Relaxed crystal structures

TbTa3O9 (C2/m), relaxed in HSE06:
{"group": "C2/m", "cell": {"a": 16.561, "b": 5.504, "c": 9.601, "beta": 125.17}, "sites": [["Tb", "4i", 0.178, 0, 0.0033], ["Ta", "4i", 0.0833, 0, 0.2466], ["Ta", "4i", 0.2481, 0, 0.7352], ["Ta", "4i", 0.4249, 0, 0.2573], ["O", "2a", 0, 0, 0], ["O", "2d", 0, 0.5, 0.5], ["O", "4i", 0.1645, 0, 0.4959], ["O", "4i", 0.3226, 0, 1], ["O", "8j", 0.0115, 0.2388, 0.7731], ["O", "8j", 0.1649, 0.2384, 0.2273], ["O", "8j", 0.1765, 0.2495, 0.7806]]}

CuTaO3 (R-3c), relaxed in HSE06:
{"group": "R-3c", "cell": {"a": 5.226, "c": 14.009}, "sites": [["Cu", "6a", 0, 0, 0.25], ["Ta", "6b", 0, 0, 0], ["O", "18e", 0.3916, 0, 0.25]]}

IrTaO4 (I41md), relaxed in HSE06:
{"group": "I4_1md", "cell": {"a": 6.734, "c": 5.967}, "sites": [["Ir", "4a", 0, 0, 0], ["Ta", "4a", 0, 0, 0.5181], ["O", "8b", 0, 0.2961, 0.9909], ["O", "8b", 0, 0.3023, 0.5109]]}

Hg2Ta2O7 (Fd-3m), relaxed in HSE06:
{"group": "Fd-3m", "origin": 2, "cell": {"a": 10.472}, "sites": [["Hg", "16d", 0.5, 0.5, 0.5], ["Ta", "16c", 0, 0, 0], ["O", "48f", 0.3144, 0.125, 0.125], ["O", "8b", 0.375, 0.375, 0.375]]}

IrTaO4 (P21/c), relaxed in HSE06:
{"group": "P2_1/c", "cell": {"a": 5.979, "b": 4.783, "c": 5.594, "beta": 122.06}, "sites": [["Ir", "2a", 0, 0, 0], ["Ta", "2b", 0.5, 0, 0], ["O", "4e", 0.1623, 0.305, 0.2968], ["O", "4e", 0.6412, 0.3011, 0.2974]]}

IrTaO4 (C2/c), relaxed in HSE06:
{"group": "C2/c", "cell": {"a": 9.505, "b": 5.972, "c": 9.544, "beta": 89.9}, "sites": [["Ir", "4e", 0, 0.0037, 0.25], ["Ir", "4c", 0.25, 0.25, 0], ["Ta", "4e", 0, 0.4848, 0.25], ["Ta", "4d", 0.25, 0.25, 0.5], ["O", "8f", 0.1486, 0.0133, 0.4021], ["O", "8f", 0.1498, 0.4927, 0.3993], ["O", "8f", 0.1024, 0.262, 0.1485], ["O", "8f", 0.0997, 0.7417, 0.1521]]}

IrTaO4 (Fdd2), relaxed in HSE06:
{"group": "Fdd2", "cell": {"a": 9.505, "b": 28.645, "c": 5.956}, "sites": [["Ir", "8a", 0, 0, 0.996], ["Ir", "16b", 0.2443, 0.0842, 0.2503], ["Ta", "8a", 0, 0, 0.53], ["Ta", "16b", 0.2588, 0.082, 0.7665], ["O", "16b", 0.1461, 0.0499, 0.9867], ["O", "16b", 0.1494, 0.0504, 0.5134], ["O", "16b", 0.3927, 0.0346, 0.242], ["O", "16b", 0.4033, 0.0318, 0.7608], ["O", "16b", 0.0946, 0.1349, 0.2622], ["O", "16b", 0.1032, 0.1321, 0.7483]]}

LiTaO2 (P63/mmc), relaxed in HSEsol:
{"group": "P6_3/mmc", "cell": {"a": 2.87, "c": 10.379}, "sites": [["Li", "2a", 0, 0, 0], ["Ta", "2d", "1/3", "2/3", 0.75], ["O", "4f", "1/3", "2/3", 0.1232]]}

KTaO2 (P63/mmc), relaxed in HSEsol:
{"group": "P6_3/mmc", "cell": {"a": 2.967, "c": 12.775}, "sites": [["K", "2a", 0, 0, 0], ["Ta", "2d", "1/3", "2/3", 0.75], ["O", "4f", "1/3", "2/3", 0.1502]]}

CaTa2O4 (Pbcm), relaxed in HSEsol:
{"group": "Pbcm", "cell": {"a": 5.775, "b": 5.024, "c": 11.785}, "sites": [["Ca", "4c", 0.1861, 0.25, 0], ["Ta", "4d", 0.1268, 0.5998, 0.25], ["Ta", "4d", 0.6245, 0.5963, 0.25], ["O", "8e", 0.1188, 0.9319, 0.137], ["O", "8e", 0.6226, 0.9309, 0.1423]]}

SrTa2O4 (Pbcm), relaxed in HSE06:
{"group": "Pbcm", "cell": {"a": 5.058, "b": 12.559, "c": 5.842}, "sites": [["Sr", "4d", 0.3, 0.9961, 0.25], ["Ta", "4d", 0.3431, 0.2526, 0.25], ["Ta", "4c", 0.8454, 0.25, 0], ["O", "4d", 0.0117, 0.149, 0.25], ["O", "4d", 0.0126, 0.3539, 0.25], ["O", "8e", 0.5092, 0.1444, 0.0044]]}

CaTa2O4 (Pbcm), relaxed in HSE06:
{"group": "Pbcm", "cell": {"a": 5.028, "b": 11.945, "c": 5.809}, "sites": [["Ca", "4d", 0.3064, 0.9959, 0.25], ["Ta", "4d", 0.3411, 0.2534, 0.25], ["Ta", "4c", 0.8443, 0.25, 0], ["O", "4d", 0.014, 0.1435, 0.25], ["O", "4d", 0.0072, 0.3596, 0.25], ["O", "8e", 0.5078, 0.138, 0.0043]]}

Hg2Ta2O7 (Imma), relaxed in HSE06:
{"group": "Imma", "cell": {"a": 7.411, "b": 10.51, "c": 7.379}, "sites": [["Hg", "4a", 0, 0, 0], ["Hg", "4d", 0.25, 0.25, 0.75], ["Ta", "4c", 0.25, 0.25, 0.25], ["Ta", "4b", 0, 0, 0.5], ["O", "4e", 0, 0.25, 0.1608], ["O", "8h", 0, 0.4036, 0.7475], ["O", "16j", 0.1881, 0.3818, 0.4277]]}

Hg2Ta2O7 (C2/c), relaxed in HSE06:
{"group": "I2/a", "cell": {"a": 10.467, "b": 7.387, "c": 7.42, "beta": 88.26}, "sites": [["Hg", "4a", 0, 0, 0], ["Hg", "4c", 0.25, 0.75, 0.25], ["Ta", "4d", 0.25, 0.25, 0.25], ["Ta", "4b", 0, 0.5, 0], ["O", "4e", 0.25, 0.1563, 0], ["O", "8f", 0.4066, 0.7449, 0.0467], ["O", "8f", 0.397, 0.4035, 0.1947], ["O", "8f", 0.368, 0.4434, 0.8243]]}
